Relaxed structures: P4/nmm Ta2Se(001) on P63/mmc Tb(10-11)

6 cells of Ta2Se(001) on 3 of Tb(10-11), with [010] along [2-1-1-3]; the film is strained by +4.7% and −1.1% in the plane and −0.8% along its normal. The learned potential PET-MAD placed the film on the substrate, for up to three pairs of terminations. DFT then relaxed up to 6 Å on each side of the interface, with the rest of the substrate held and the rest of the film rigid, and the same atoms of each slab alone.

The interface (24 Se, 48 Ta and 30 Tb atoms), relaxed in r2SCAN+rVV10:
102
Lattice="1.8181 6.4527 0 -10.9084 0 0 0 0 44.8" pbc="T T F"
Tb -7.271 1.066 7.259
Tb -3.635 1.066 7.259
Tb 0.001 1.066 7.259
Tb -7.275 4.541 7.696
Tb -3.639 4.541 7.696
Tb -0.003 4.541 7.696
Tb -9.091 2.568 9.866
Tb -5.455 2.568 9.866
Tb -1.819 2.568 9.866
Tb -9.092 6.04 10.347
Tb -5.456 6.04 10.347
Tb -1.819 6.04 10.347
Tb -7.272 4.096 12.678
Tb -3.636 4.096 12.678
Tb 0 4.096 12.678
Tb -9.09 1.126 13.136
Tb -5.454 1.126 13.136
Tb -1.818 1.126 13.136
Tb -5.452 5.666 15.408
Tb -9.139 5.674 15.526
Tb -1.844 5.675 15.465
Tb -3.541 2.625 15.832
Tb -7.249 2.68 15.779
Tb 0.062 2.672 15.826
Tb -9.016 0.533 18.183
Tb -5.602 0.814 18.172
Tb -1.734 0.831 18.31
Tb -5.117 4.1 18.402
Tb -8.849 4.005 18.567
Tb -1.584 4.303 18.557
Se -0.014 2.463 20.419
Se -4.154 0.295 20.532
Se -7.605 1.527 20.503
Se -3.385 3.544 20.622
Se -6.809 4.759 20.552
Se 0.809 5.688 20.621
Ta -9.762 0.4 21.75
Ta -5.492 2.491 21.735
Ta -4.606 5.761 21.695
Ta -2.129 1.445 21.79
Ta -8.85 3.569 21.836
Ta -1.289 4.631 21.88
Ta -4.305 0.366 23.36
Ta -7.622 1.418 23.355
Ta -0.052 2.503 23.375
Ta -3.408 3.595 23.39
Ta -6.698 4.66 23.355
Ta 0.87 5.739 23.396
Ta -9.747 0.358 24.879
Ta -2.171 1.434 24.879
Ta -5.505 2.509 24.879
Ta -8.838 3.585 24.879
Ta -1.262 4.66 24.879
Ta -4.596 5.735 24.879
Ta -4.292 0.358 26.487
Ta -7.625 1.434 26.487
Ta -0.049 2.509 26.487
Ta -3.382 3.585 26.487
Ta -6.716 4.66 26.487
Ta 0.86 5.736 26.487
Se -9.745 0.356 27.68
Se -2.17 1.432 27.68
Se -5.503 2.507 27.68
Se -8.836 3.583 27.68
Se -1.261 4.658 27.68
Se -4.594 5.734 27.68
Se -4.293 0.357 30.469
Se -7.626 1.432 30.469
Se -0.05 2.508 30.469
Se -3.383 3.583 30.469
Se -6.717 4.659 30.469
Se 0.859 5.734 30.469
Ta -9.746 0.359 31.663
Ta -2.171 1.435 31.663
Ta -5.504 2.51 31.663
Ta -8.837 3.586 31.663
Ta -1.262 4.661 31.663
Ta -4.595 5.737 31.663
Ta -4.292 0.359 33.271
Ta -7.626 1.435 33.271
Ta -0.05 2.51 33.271
Ta -3.383 3.585 33.271
Ta -6.716 4.661 33.271
Ta 0.859 5.736 33.271
Ta -9.745 0.359 34.778
Ta -2.17 1.434 34.778
Ta -5.503 2.51 34.778
Ta -8.836 3.585 34.778
Ta -1.26 4.661 34.778
Ta -4.593 5.736 34.778
Ta -4.294 0.353 36.364
Ta -7.627 1.429 36.364
Ta -0.051 2.504 36.364
Ta -3.385 3.58 36.364
Ta -6.718 4.655 36.364
Ta 0.858 5.731 36.364
Se -9.748 0.358 37.546
Se -2.172 1.433 37.546
Se -5.505 2.509 37.546
Se -8.839 3.584 37.546
Se -1.263 4.66 37.546
Se -4.596 5.735 37.546

The strained slab of P4/nmm Ta2Se(001) alone (24 Se and 48 Ta atoms), relaxed in r2SCAN+rVV10:
72
Lattice="1.8181 6.4527 0 -10.9084 0 0 0 0 30.24" pbc="T T F"
Se -4.255 0.344 6.624
Se -7.589 1.421 6.624
Se -0.013 2.496 6.622
Se -3.346 3.57 6.624
Se -6.68 4.648 6.624
Se 0.895 5.723 6.622
Ta -9.71 0.346 7.826
Ta -2.134 1.42 7.825
Ta -5.467 2.496 7.827
Ta -8.801 3.572 7.826
Ta -1.225 4.646 7.825
Ta -4.558 5.722 7.827
Ta -4.255 0.345 9.427
Ta -7.589 1.42 9.427
Ta -0.013 2.496 9.427
Ta -3.346 3.571 9.427
Ta -6.68 4.647 9.427
Ta 0.896 5.722 9.427
Ta -9.71 0.345 10.928
Ta -2.134 1.42 10.928
Ta -5.467 2.496 10.928
Ta -8.8 3.571 10.928
Ta -1.225 4.647 10.928
Ta -4.558 5.722 10.928
Ta -4.254 0.345 12.535
Ta -7.587 1.42 12.535
Ta -0.012 2.496 12.535
Ta -3.345 3.571 12.535
Ta -6.678 4.647 12.535
Ta 0.897 5.722 12.535
Se -9.708 0.343 13.728
Se -2.133 1.419 13.728
Se -5.466 2.494 13.728
Se -8.799 3.569 13.728
Se -1.224 4.645 13.728
Se -4.557 5.72 13.728
Se -4.255 0.343 16.518
Se -7.588 1.419 16.518
Se -0.013 2.494 16.518
Se -3.346 3.57 16.518
Se -6.679 4.645 16.518
Se 0.896 5.721 16.518
Ta -9.709 0.346 17.711
Ta -2.134 1.421 17.711
Ta -5.467 2.497 17.711
Ta -8.8 3.572 17.711
Ta -1.225 4.648 17.711
Ta -4.558 5.723 17.711
Ta -4.255 0.346 19.319
Ta -7.588 1.421 19.319
Ta -0.013 2.497 19.319
Ta -3.346 3.572 19.319
Ta -6.679 4.648 19.319
Ta 0.896 5.723 19.319
Ta -9.707 0.345 20.826
Ta -2.132 1.421 20.826
Ta -5.465 2.496 20.826
Ta -8.799 3.572 20.826
Ta -1.223 4.647 20.826
Ta -4.556 5.723 20.826
Ta -4.256 0.34 22.412
Ta -7.59 1.416 22.412
Ta -0.014 2.491 22.412
Ta -3.347 3.566 22.412
Ta -6.68 4.642 22.412
Ta 0.895 5.717 22.412
Se -9.71 0.345 23.595
Se -2.135 1.42 23.595
Se -5.468 2.496 23.595
Se -8.801 3.571 23.595
Se -1.226 4.646 23.595
Se -4.559 5.722 23.595
